Relaxed structures: Be4SeTe3

In Be4SeTe3, one Te atom in 24 (site 1 of 2) was replaced by P, S or Bi. All runs used one cell of 64 atoms, in which the atoms and the lattice relaxed.

Be4SeTe3 (P-4m2), relaxed in TPSSh (VASP):
{"group": "P-4m2", "cell": {"a": 3.918, "c": 11.055}, "sites": [["Be", "2g", 0, 0.5, 0.3897], ["Be", "2g", 0, 0.5, 0.8701], ["Se", "1d", 0, 0, 0.5], ["Te", "1a", 0, 0, 0], ["Te", "2f", 0.5, 0.5, 0.2595]]}

P substituting for Te (site 1 of 2) in Be4SeTe3 (P-4m2), 1 in 24, relaxed in r2SCAN (our DFT code):
{"group": "I-42m", "cell": {"a": 11.031, "c": 22.04}, "sites": [["Be", "8i", 0.1105, 0.1105, 0.0578], ["Be", "8i", 0.1246, 0.1246, 0.305], ["Be", "8i", 0.1257, 0.1257, 0.8056], ["Be", "8i", 0.1268, 0.1268, 0.5647], ["Be", "16j", 0.124, 0.3731, 0.1943], ["Be", "16j", 0.125, 0.3739, 0.935], ["P", "2a", 0, 0, 0], ["Se", "4d", 0, 0.5, 0.25], ["Se", "4e", 0, 0, 0.2498], ["Se", "8i", 0.2495, 0.2495, 0.2499], ["Te", "2b", 0, 0, 0.5], ["Te", "4c", 0, 0.5, 0], ["Te", "8i", 0.2469, 0.2469, 0.0001], ["Te", "16j", 0.0003, 0.2504, 0.6296], ["Te", "16j", 0.0004, 0.247, 0.1282]]}

P substituting for Te (site 1 of 2) in Be4SeTe3 (P-4m2), 1 in 24, relaxed in PBEsol (our DFT code):
{"group": "I-42m", "cell": {"a": 10.934, "c": 21.849}, "sites": [["Be", "8i", 0.1108, 0.1108, 0.0581], ["Be", "8i", 0.1247, 0.1247, 0.3049], ["Be", "8i", 0.1256, 0.1256, 0.8055], ["Be", "8i", 0.1268, 0.1268, 0.5646], ["Be", "16j", 0.1239, 0.3732, 0.1944], ["Be", "16j", 0.125, 0.3739, 0.9351], ["P", "2a", 0, 0, 0], ["Se", "4d", 0, 0.5, 0.25], ["Se", "4e", 0, 0, 0.2498], ["Se", "8i", 0.2496, 0.2496, 0.2499], ["Te", "2b", 0, 0, 0.5], ["Te", "4c", 0, 0.5, 0], ["Te", "8i", 0.2468, 0.2468, 0.0003], ["Te", "16j", 0.0002, 0.2504, 0.6296], ["Te", "16j", 0.0007, 0.2468, 0.1281]]}

S substituting for Te (site 1 of 2) in Be4SeTe3 (P-4m2), 1 in 24, relaxed in r2SCAN (our DFT code):
{"group": "I-42m", "cell": {"a": 11.037, "c": 22.011}, "sites": [["Be", "8i", 0.1125, 0.1125, 0.0586], ["Be", "8i", 0.1246, 0.1246, 0.3052], ["Be", "8i", 0.1254, 0.1254, 0.8054], ["Be", "8i", 0.1268, 0.1268, 0.5649], ["Be", "16j", 0.1247, 0.373, 0.1941], ["Be", "16j", 0.1249, 0.3745, 0.935], ["S", "2a", 0, 0, 0], ["Se", "4d", 0, 0.5, 0.25], ["Se", "4e", 0, 0, 0.2499], ["Se", "8i", 0.2496, 0.2496, 0.25], ["Te", "2b", 0, 0, 0.5], ["Te", "4c", 0, 0.5, 0], ["Te", "8i", 0.2463, 0.2463, 0.9999], ["Te", "16j", 0, 0.2464, 0.8721], ["Te", "16j", 0.0002, 0.2504, 0.6297]]}

S substituting for Te (site 1 of 2) in Be4SeTe3 (P-4m2), 1 in 24, relaxed in PBEsol (our DFT code):
{"group": "I-42m", "cell": {"a": 10.941, "c": 21.82}, "sites": [["Be", "8i", 0.1122, 0.1122, 0.0585], ["Be", "8i", 0.1246, 0.1246, 0.305], ["Be", "8i", 0.1254, 0.1254, 0.8052], ["Be", "8i", 0.1269, 0.1269, 0.5648], ["Be", "16j", 0.1246, 0.3729, 0.1942], ["Be", "16j", 0.125, 0.3746, 0.935], ["S", "2a", 0, 0, 0], ["Se", "4d", 0, 0.5, 0.25], ["Se", "4e", 0, 0, 0.2498], ["Se", "8i", 0.2496, 0.2496, 0.25], ["Te", "2b", 0, 0, 0.5], ["Te", "4c", 0, 0.5, 0], ["Te", "8i", 0.2462, 0.2462, 0], ["Te", "16j", 0.0001, 0.2463, 0.1278], ["Te", "16j", 0.0002, 0.2504, 0.6297]]}

S substituting for Te (site 1 of 2) in Be4SeTe3 (P-4m2), 1 in 24, relaxed in TPSSh (VASP):
{"group": "I-42m", "cell": {"a": 11.029, "c": 22.023}, "sites": [["Be", "8i", 0.1123, 0.1123, 0.0585], ["Be", "8i", 0.1246, 0.1246, 0.3052], ["Be", "8i", 0.1254, 0.1254, 0.8054], ["Be", "8i", 0.1269, 0.1269, 0.5649], ["Be", "16j", 0.1247, 0.373, 0.1941], ["Be", "16j", 0.125, 0.3746, 0.935], ["S", "2a", 0, 0, 0], ["Se", "4d", 0, 0.5, 0.25], ["Se", "4e", 0, 0, 0.2498], ["Se", "8i", 0.2496, 0.2496, 0.25], ["Te", "2b", 0, 0, 0.5], ["Te", "4c", 0, 0.5, 0], ["Te", "8i", 0.2462, 0.2462, 0.9999], ["Te", "16j", 0, 0.2463, 0.1278], ["Te", "16j", 0.0002, 0.2504, 0.6297]]}

S substituting for Te (site 1 of 2) in Be4SeTe3 (P-4m2), 1 in 24, relaxed in HSE06 (VASP):
{"group": "I-42m", "cell": {"a": 10.978, "c": 21.918}, "sites": [["Be", "8i", 0.1124, 0.1124, 0.0585], ["Be", "8i", 0.1246, 0.1246, 0.3051], ["Be", "8i", 0.1254, 0.1254, 0.8054], ["Be", "8i", 0.1268, 0.1268, 0.5648], ["Be", "16j", 0.1247, 0.373, 0.1941], ["Be", "16j", 0.125, 0.3746, 0.9351], ["S", "2a", 0, 0, 0], ["Se", "4d", 0, 0.5, 0.25], ["Se", "4e", 0, 0, 0.2498], ["Se", "8i", 0.2496, 0.2496, 0.25], ["Te", "2b", 0, 0, 0.5], ["Te", "4c", 0, 0.5, 0], ["Te", "8i", 0.2463, 0.2463, 0.9999], ["Te", "16j", 0, 0.2464, 0.8722], ["Te", "16j", 0.0002, 0.2504, 0.6296]]}

Bi substituting for Te (site 1 of 2) in Be4SeTe3 (P-4m2), 1 in 24, relaxed in r2SCAN (our DFT code):
{"group": "I-42m", "cell": {"a": 11.069, "c": 22.209}, "sites": [["Be", "8i", 0.125, 0.125, 0.3052], ["Be", "8i", 0.1251, 0.1251, 0.8049], ["Be", "8i", 0.1252, 0.1252, 0.5651], ["Be", "8i", 0.1257, 0.1257, 0.0673], ["Be", "16j", 0.1244, 0.3752, 0.6952], ["Be", "16j", 0.1247, 0.3746, 0.9352], ["Bi", "2a", 0, 0, 0], ["Se", "4d", 0, 0.5, 0.25], ["Se", "4e", 0, 0, 0.2502], ["Se", "8i", 0.2499, 0.2499, 0.2499], ["Te", "2b", 0, 0, 0.5], ["Te", "4c", 0, 0.5, 0], ["Te", "8i", 0.2495, 0.2495, 0], ["Te", "16j", 0, 0.2501, 0.3704], ["Te", "16j", 0, 0.2509, 0.8695]]}

Bi substituting for Te (site 1 of 2) in Be4SeTe3 (P-4m2), 1 in 24, relaxed in PBEsol (our DFT code):
{"group": "I-42m", "cell": {"a": 10.971, "c": 22.019}, "sites": [["Be", "8i", 0.125, 0.125, 0.3051], ["Be", "8i", 0.1251, 0.1251, 0.8048], ["Be", "8i", 0.1251, 0.1251, 0.565], ["Be", "8i", 0.1261, 0.1261, 0.0673], ["Be", "16j", 0.1243, 0.3751, 0.6954], ["Be", "16j", 0.1247, 0.3746, 0.9352], ["Bi", "2a", 0, 0, 0], ["Se", "4d", 0, 0.5, 0.25], ["Se", "4e", 0, 0, 0.2502], ["Se", "8i", 0.2499, 0.2499, 0.2499], ["Te", "2b", 0, 0, 0.5], ["Te", "4c", 0, 0.5, 0], ["Te", "8i", 0.2494, 0.2494, 0], ["Te", "16j", 0, 0.251, 0.1305], ["Te", "16j", 0, 0.2501, 0.3705]]}
